Relaxed crystal structures

LiBTe2 (I-42d), relaxed in HSE06+D3:
{"group": "I-42d", "cell": {"a": 6.057, "c": 9.51}, "sites": [["Li", "4a", 0, 0, 0], ["B", "4b", 0, 0, 0.5], ["Te", "8d", 0.3071, 0.25, 0.125]]}
